Relaxed structures: I-42m Ag2BaGeS4(100) on F-43m GaAs(111)A

2 cells of Ag2BaGeS4(100) on 8 of GaAs(111)A, with [001] along [10-1]; the film is strained by +1.6% and −0.1% in the plane and −0.8% along its normal. The learned potential PET-MAD placed the film on the substrate, for up to three pairs of terminations. DFT then relaxed up to 6 Å on each side of the interface, with the rest of the substrate held and the rest of the film rigid, and the same atoms of each slab alone.

The interface (28 Ag, 56 As, 14 Ba, 56 Ga, 14 Ge and 56 S atoms), relaxed in r2SCAN+rVV10:
224
Lattice="7.9899 0 0 0 13.8389 0 0 0 60.48" pbc="T T F"
As 4.051 2.331 7.381
As 7.944 2.33 7.383
As 5.997 5.704 7.378
As 3.949 9.249 7.383
As 0.056 9.25 7.381
As 2.002 12.624 7.378
Ga 0.418 0.232 8.479
Ga 3.59 0.231 8.476
Ga 2.004 2.982 8.476
Ga 5.997 3.459 8.458
Ga 4.413 7.151 8.479
Ga 7.585 7.151 8.476
Ga 5.999 9.901 8.476
Ga 2.002 10.379 8.458
As 2 3.481 10.886
As 5.994 3.458 10.911
As 0.018 6.909 10.889
As 3.98 6.908 10.889
As 1.999 10.378 10.911
As 5.995 10.4 10.886
As 4.013 13.829 10.889
As 7.974 13.827 10.889
Ga 1.998 1.155 11.713
Ga 5.993 1.17 11.71
Ga 4.011 4.605 11.71
Ga 7.975 4.605 11.71
Ga 1.998 8.089 11.71
Ga 5.993 8.075 11.713
Ga 0.016 11.524 11.71
Ga 3.98 11.525 11.71
As 1.998 1.153 14.167
As 5.992 1.153 14.167
As 0 4.613 14.167
As 3.995 4.613 14.167
As 1.998 8.073 14.167
As 5.992 8.073 14.167
As 0 11.532 14.167
As 3.995 11.532 14.167
Ga 0 2.307 14.983
Ga 3.995 2.307 14.983
Ga 1.998 5.766 14.983
Ga 5.992 5.766 14.983
Ga 0 9.226 14.983
Ga 3.995 9.226 14.983
Ga 1.998 12.686 14.983
Ga 5.992 12.686 14.983
As 0 2.307 17.429
As 3.995 2.307 17.429
As 1.998 5.766 17.429
As 5.992 5.766 17.429
As 0 9.226 17.429
As 3.995 9.226 17.429
As 1.998 12.686 17.429
As 5.992 12.686 17.429
Ga 0 0 18.245
Ga 3.995 0 18.245
Ga 1.998 3.46 18.245
Ga 5.992 3.46 18.245
Ga 0 6.919 18.245
Ga 3.995 6.919 18.245
Ga 1.998 10.379 18.245
Ga 5.992 10.379 18.245
As 0 0 20.691
As 3.995 0 20.691
As 1.998 3.46 20.691
As 5.992 3.46 20.691
As 0 6.919 20.691
As 3.995 6.919 20.691
As 1.998 10.379 20.691
As 5.992 10.379 20.691
Ga 1.998 1.153 21.506
Ga 5.992 1.153 21.506
Ga 0 4.613 21.506
Ga 3.995 4.613 21.506
Ga 1.998 8.073 21.506
Ga 5.992 8.073 21.506
Ga 0 11.532 21.506
Ga 3.995 11.532 21.506
As 1.998 1.153 23.953
As 5.992 1.153 23.953
As 0 4.613 23.953
As 3.995 4.613 23.953
As 1.998 8.073 23.953
As 5.992 8.073 23.953
As 0 11.532 23.953
As 3.995 11.532 23.953
Ga 0.004 2.302 24.726
Ga 1.997 5.767 24.675
Ga 0.007 9.229 24.686
Ga 2.017 12.686 24.743
Ga 5.993 5.758 24.812
Ga 3.984 9.25 24.786
Ga 5.98 12.675 24.832
Ga 3.979 2.297 24.883
As 7.955 2.259 27.146
As 2.092 5.781 27.084
As 7.957 9.229 27.125
As 2.132 12.826 27.163
As 5.927 5.734 27.324
As 3.927 9.262 27.259
As 5.958 12.719 27.304
As 3.902 2.259 27.432
Ga 0.032 6.863 27.602
Ga 1.878 10.544 27.811
Ga 1.829 3.542 28.002
Ga 5.986 10.367 27.991
Ga 0.059 13.799 27.98
Ga 5.999 3.357 28.06
Ga 3.944 6.984 28.181
Ga 4.035 13.815 28.594
S 1.102 4.555 30.063
S 6.19 9.298 30.109
S 6.164 2.473 30.238
S 1.113 11.398 30.175
As 0.302 13.605 30.364
As 3.697 6.863 30.459
Ag 5.577 13.501 30.778
Ag 2.87 13.793 30.942
Ge 7.781 3.43 31.467
Ag 1.385 7.004 31.494
Ge 7.525 10.395 31.492
Ag 5.946 6.872 31.623
Ba 3.716 3.764 31.729
Ba 3.618 10.081 31.705
S 1.048 2.148 32.728
S 6.287 11.733 32.711
S 6.738 4.847 32.82
S 0.687 9.049 32.804
S 4.987 1.339 33.526
S 2.471 12.602 33.482
S 2.334 5.678 33.71
S 5.053 8.271 33.734
Ba 7.703 0.034 34.771
Ge 3.717 0.056 34.824
Ag 5.739 3.47 34.846
Ag 1.528 3.442 34.87
Ge 3.696 6.95 34.884
Ag 1.721 10.46 34.853
Ag 5.664 10.476 34.916
Ba 7.695 6.954 35.003
S 2.45 1.334 36.156
S 4.956 5.66 36.155
S 2.45 8.253 36.156
S 4.956 12.579 36.155
S 6.463 2.172 36.963
S 0.942 4.819 36.962
S 6.463 9.092 36.963
S 0.942 11.738 36.962
Ba 3.701 3.496 38.238
Ge 7.696 3.496 38.245
Ba 3.701 10.416 38.238
Ge 7.696 10.415 38.245
Ag 1.738 0.043 38.262
Ag 5.676 0.035 38.263
Ag 1.738 6.962 38.262
Ag 5.676 6.955 38.263
S 0.961 2.2 39.534
S 6.445 4.794 39.535
S 0.961 9.119 39.534
S 6.445 11.713 39.535
S 4.936 1.359 40.341
S 2.468 5.632 40.342
S 4.936 8.279 40.341
S 2.468 12.552 40.342
Ge 3.701 0.036 41.624
Ba 7.696 0.036 41.617
Ag 1.681 3.495 41.642
Ag 5.733 3.502 41.641
Ge 3.701 6.956 41.624
Ba 7.696 6.956 41.617
Ag 1.681 10.414 41.642
Ag 5.733 10.422 41.641
S 2.45 1.334 42.914
S 4.956 5.66 42.913
S 2.45 8.253 42.914
S 4.956 12.579 42.913
S 6.463 2.172 43.721
S 0.942 4.819 43.72
S 6.463 9.092 43.721
S 0.942 11.738 43.72
Ag 1.738 0.043 45.02
Ag 5.676 0.035 45.021
Ba 3.701 3.496 44.996
Ge 7.696 3.496 45.003
Ag 1.738 6.962 45.02
Ag 5.676 6.955 45.021
Ba 3.701 10.416 44.996
Ge 7.696 10.415 45.003
S 0.961 2.2 46.292
S 6.445 4.794 46.293
S 0.961 9.119 46.292
S 6.445 11.713 46.293
S 4.936 1.359 47.099
S 2.468 5.632 47.1
S 4.936 8.279 47.099
S 2.468 12.552 47.1
Ba 7.696 0.038 48.326
Ba 7.696 6.957 48.326
Ge 3.702 0.036 48.386
Ag 1.725 3.538 48.446
Ag 5.678 3.462 48.447
Ge 3.702 6.956 48.386
Ag 5.678 10.382 48.447
Ag 1.725 10.458 48.446
S 2.448 1.362 49.642
S 4.954 5.632 49.645
S 2.448 8.281 49.642
S 4.954 12.551 49.645
S 6.467 2.112 50.609
S 0.931 4.878 50.611
S 6.467 9.032 50.609
S 0.931 11.797 50.611
Ag 1.13 0.208 51.703
Ba 3.695 3.489 51.68
Ag 6.277 6.785 51.706
Ag 1.13 7.127 51.703
Ba 3.695 10.408 51.68
Ag 6.277 13.704 51.706
Ge 7.691 3.497 51.935
Ge 7.691 10.416 51.935
S 1.086 2.245 53.111
S 6.305 4.748 53.11
S 1.086 9.165 53.111
S 6.305 11.668 53.11

The strained slab of I-42m Ag2BaGeS4(100) alone (28 Ag, 14 Ba, 14 Ge and 56 S atoms), relaxed in r2SCAN+rVV10:
112
Lattice="7.9899 0 0 0 13.8389 0 0 0 36" pbc="T T F"
S 6.317 2.227 6.513
S 1.077 4.743 6.514
S 6.317 9.148 6.516
S 1.078 11.663 6.513
Ge 7.692 3.484 7.691
Ge 7.692 10.406 7.691
Ag 6.276 0.197 7.928
Ba 3.698 3.486 7.913
Ag 1.114 6.777 7.923
Ag 6.276 7.116 7.928
Ba 3.697 10.405 7.914
Ag 1.114 13.696 7.922
S 0.947 2.104 9.008
S 6.45 4.866 9.009
S 0.945 9.024 9.009
S 6.448 11.787 9.009
S 4.941 1.361 9.985
S 2.453 5.609 9.984
S 4.942 8.281 9.985
S 2.453 12.529 9.985
Ge 3.698 0.025 11.241
Ag 1.82 3.447 11.208
Ag 5.582 3.523 11.206
Ge 3.698 6.944 11.242
Ag 1.814 10.367 11.208
Ag 5.585 10.443 11.206
Ba 7.694 0.025 11.291
Ba 7.694 6.944 11.291
S 2.446 1.322 12.53
S 4.952 5.648 12.529
S 2.446 8.241 12.53
S 4.952 12.567 12.529
S 6.459 2.16 13.337
S 0.937 4.807 13.337
S 6.459 9.08 13.337
S 0.937 11.726 13.337
Ag 1.734 0.031 14.636
Ag 5.672 0.023 14.638
Ba 3.697 3.484 14.613
Ge 7.692 3.484 14.62
Ag 5.672 6.943 14.638
Ag 1.734 6.95 14.636
Ba 3.697 10.404 14.613
Ge 7.692 10.403 14.62
S 0.957 2.188 15.908
S 6.441 4.782 15.909
S 0.957 9.107 15.908
S 6.441 11.701 15.909
S 4.932 1.347 16.716
S 2.464 5.62 16.716
S 4.932 8.267 16.716
S 2.464 12.54 16.716
Ge 3.697 0.024 17.998
Ba 7.692 0.025 17.992
Ag 1.677 3.483 18.017
Ag 5.729 3.49 18.015
Ge 3.697 6.944 17.998
Ba 7.692 6.944 17.992
Ag 1.677 10.402 18.017
Ag 5.729 10.41 18.015
S 2.446 1.322 19.288
S 4.952 5.648 19.287
S 2.446 8.241 19.288
S 4.952 12.567 19.287
S 6.459 2.16 20.095
S 0.937 4.807 20.095
S 6.459 9.08 20.095
S 0.937 11.726 20.095
Ag 1.734 0.031 21.395
Ag 5.672 0.023 21.396
Ba 3.697 3.484 21.371
Ge 7.692 3.484 21.378
Ag 5.672 6.943 21.396
Ag 1.734 6.95 21.395
Ba 3.697 10.404 21.371
Ge 7.692 10.403 21.378
S 0.957 2.188 22.666
S 6.441 4.782 22.667
S 0.957 9.107 22.666
S 6.441 11.701 22.667
S 4.932 1.347 23.474
S 2.464 5.62 23.474
S 4.932 8.267 23.474
S 2.464 12.54 23.474
Ba 7.692 0.026 24.7
Ba 7.692 6.945 24.7
Ge 3.698 0.024 24.761
Ag 1.721 3.526 24.82
Ag 5.674 3.45 24.821
Ge 3.698 6.944 24.761
Ag 1.721 10.446 24.82
Ag 5.674 10.37 24.821
S 2.444 1.35 26.016
S 4.95 5.62 26.02
S 2.444 8.269 26.016
S 4.95 12.539 26.02
S 6.462 2.1 26.984
S 0.927 4.866 26.986
S 6.462 9.02 26.984
S 0.927 11.785 26.986
Ag 1.126 0.196 28.078
Ba 3.691 3.477 28.055
Ag 6.272 6.773 28.081
Ag 1.126 7.115 28.078
Ba 3.691 10.396 28.055
Ag 6.272 13.692 28.081
Ge 7.687 3.485 28.309
Ge 7.687 10.404 28.309
S 1.082 2.233 29.486
S 6.301 4.736 29.485
S 1.082 9.153 29.486
S 6.301 11.656 29.485

The interface (28 Ag, 56 As, 14 Ba, 56 Ga, 14 Ge and 56 S atoms), relaxed in r2SCAN+rVV10:
224
Lattice="7.9899 0 0 0 13.8389 0 0 0 60.48" pbc="T T F"
Ga 0 0.002 6.945
Ga 3.995 6.921 6.945
As 4 2.304 7.812
As 0.005 9.223 7.812
As 0.001 2.205 8.235
As 2.091 5.816 8.232
As 5.91 5.815 8.226
As 3.996 9.124 8.235
As 1.915 12.734 8.226
As 6.086 12.735 8.232
Ga 3.998 0.146 8.894
Ga 2.131 3.382 8.888
Ga 5.864 3.388 8.893
Ga 0.003 7.066 8.894
Ga 1.869 10.307 8.893
Ga 6.126 10.302 8.888
Ga 0.01 0 9.454
Ga 4.005 6.919 9.454
As 1.994 3.462 11.417
As 5.997 3.462 11.421
As 0.002 6.913 11.421
As 2.002 10.381 11.421
As 5.989 10.381 11.417
As 3.997 13.833 11.421
As 0.001 0.001 11.756
As 3.996 6.92 11.756
Ga 1.998 1.153 12.309
Ga 5.992 1.153 12.309
Ga 0 4.613 12.309
Ga 3.995 4.613 12.309
Ga 1.998 8.073 12.309
Ga 5.992 8.073 12.309
Ga 0 11.532 12.309
Ga 3.995 11.532 12.309
As 1.998 1.153 14.756
As 5.992 1.153 14.756
As 0 4.613 14.756
As 3.995 4.613 14.756
As 1.998 8.073 14.756
As 5.992 8.073 14.756
As 0 11.532 14.756
As 3.995 11.532 14.756
Ga 0 2.307 15.571
Ga 3.995 2.307 15.571
Ga 1.998 5.766 15.571
Ga 5.992 5.766 15.571
Ga 0 9.226 15.571
Ga 3.995 9.226 15.571
Ga 1.998 12.686 15.571
Ga 5.992 12.686 15.571
As 0 2.307 18.018
As 3.995 2.307 18.018
As 1.998 5.766 18.018
As 5.992 5.766 18.018
As 0 9.226 18.018
As 3.995 9.226 18.018
As 1.998 12.686 18.018
As 5.992 12.686 18.018
Ga 0 0 18.833
Ga 3.995 0 18.833
Ga 1.998 3.46 18.833
Ga 5.992 3.46 18.833
Ga 0 6.919 18.833
Ga 3.995 6.919 18.833
Ga 1.998 10.379 18.833
Ga 5.992 10.379 18.833
As 0 0 21.28
As 3.995 0 21.28
As 1.998 3.46 21.28
As 5.992 3.46 21.28
As 0 6.919 21.28
As 3.995 6.919 21.28
As 1.998 10.379 21.28
As 5.992 10.379 21.28
Ga 1.998 1.153 22.095
Ga 5.992 1.153 22.095
Ga 0 4.613 22.095
Ga 3.995 4.613 22.095
Ga 1.998 8.073 22.095
Ga 5.992 8.073 22.095
Ga 0 11.532 22.095
Ga 3.995 11.532 22.095
As 1.978 1.155 24.546
As 6.005 1.159 24.529
As 4.015 4.623 24.522
As 5.991 8.08 24.537
As 0.004 11.533 24.545
As 3.997 11.515 24.541
As 0.017 4.617 24.562
As 1.999 8.07 24.556
Ga 3.994 2.311 25.304
Ga 7.982 2.312 25.435
Ga 2.038 5.763 25.4
Ga 6.001 5.781 25.384
Ga 3.996 9.207 25.418
Ga 7.985 9.226 25.381
Ga 2.009 12.685 25.378
Ga 5.988 12.693 25.361
As 3.969 2.3 27.81
As 5.695 5.952 27.792
As 6.29 12.876 27.785
As 7.942 2.056 27.931
Ga 1.818 3.531 27.928
As 2.249 5.888 27.899
As 4.017 8.972 27.907
As 7.985 9.226 27.892
Ga 2.141 10.443 27.943
As 1.786 12.825 27.9
Ga 4.044 13.664 27.89
Ga 6.091 3.609 28.145
Ga 7.952 6.717 28.137
Ga 5.858 10.536 28.187
S 5.462 3.784 30.608
S 0.084 6.547 30.667
S 5.386 10.748 30.655
S 0.012 13.384 30.663
Ba 2.785 5.217 31.654
Ge 6.758 5.152 31.811
Ba 2.653 12.096 31.79
Ag 0.16 1.656 31.872
Ag 5.286 1.731 31.943
Ag 5.273 8.648 31.922
Ge 6.713 12.111 31.869
Ag 0.156 8.618 31.966
S 0.12 3.835 33.018
S 5.423 6.464 33.053
S 7.986 10.751 33.144
S 5.337 13.4 33.098
S 1.497 0.387 33.977
S 3.964 3.05 33.957
S 1.519 7.279 33.962
S 3.965 9.945 33.962
Ge 2.745 1.706 35.242
Ge 2.737 8.621 35.242
Ba 6.737 1.709 35.296
Ag 1.136 5.16 35.267
Ag 4.362 5.159 35.281
Ba 6.73 8.611 35.323
Ag 1.07 12.101 35.285
Ag 4.399 12.063 35.287
S 3.996 0.408 36.545
S 1.49 3.002 36.546
S 3.996 7.328 36.545
S 1.49 9.922 36.546
S 5.503 3.841 37.353
S 7.972 6.487 37.353
S 5.503 10.76 37.353
S 7.972 13.407 37.353
Ba 2.741 5.165 38.629
Ge 6.737 5.164 38.635
Ba 2.741 12.084 38.629
Ge 6.737 12.084 38.635
Ag 0.778 1.711 38.652
Ag 4.716 1.703 38.653
Ag 0.778 8.63 38.652
Ag 4.716 8.623 38.653
S 0.001 3.868 39.924
S 5.486 6.462 39.925
S 0.001 10.788 39.924
S 5.486 13.381 39.925
S 1.508 0.381 40.732
S 3.977 3.028 40.732
S 1.508 7.3 40.732
S 3.977 9.947 40.732
Ge 2.742 1.705 42.014
Ba 6.736 1.705 42.008
Ag 0.721 5.163 42.032
Ag 4.773 5.171 42.031
Ge 2.742 8.624 42.014
Ba 6.736 8.624 42.008
Ag 0.721 12.083 42.032
Ag 4.773 12.09 42.031
S 3.996 0.408 43.303
S 1.49 3.002 43.304
S 3.996 7.328 43.303
S 1.49 9.922 43.304
S 5.503 3.841 44.111
S 7.972 6.487 44.111
S 5.503 10.76 44.111
S 7.972 13.407 44.111
Ag 0.778 1.711 45.41
Ag 4.716 1.703 45.411
Ba 2.741 5.165 45.387
Ge 6.737 5.164 45.393
Ag 0.778 8.63 45.41
Ag 4.716 8.623 45.411
Ba 2.741 12.084 45.387
Ge 6.737 12.084 45.393
S 0.001 3.868 46.682
S 5.486 6.462 46.683
S 0.001 10.788 46.682
S 5.486 13.381 46.683
S 1.508 0.381 47.49
S 3.977 3.028 47.49
S 1.508 7.3 47.49
S 3.977 9.947 47.49
Ba 6.736 1.706 48.716
Ba 6.736 8.626 48.716
Ge 2.742 1.705 48.776
Ag 4.719 5.131 48.837
Ag 0.765 5.206 48.836
Ge 2.742 8.624 48.776
Ag 0.765 12.126 48.836
Ag 4.719 12.05 48.837
S 3.994 0.381 50.035
S 1.488 3.03 50.032
S 3.994 7.3 50.035
S 1.488 9.95 50.032
S 5.507 3.781 51
S 7.961 6.546 51.002
S 5.507 10.7 51
S 7.961 13.465 51.002
Ag 5.317 1.534 52.096
Ag 0.17 1.876 52.093
Ba 2.735 5.157 52.07
Ag 5.317 8.453 52.096
Ag 0.17 8.796 52.093
Ba 2.735 12.077 52.07
Ge 6.731 5.165 52.325
Ge 6.731 12.085 52.325
S 0.126 3.914 53.502
S 5.345 6.417 53.5
S 0.126 10.833 53.502
S 5.345 13.336 53.5
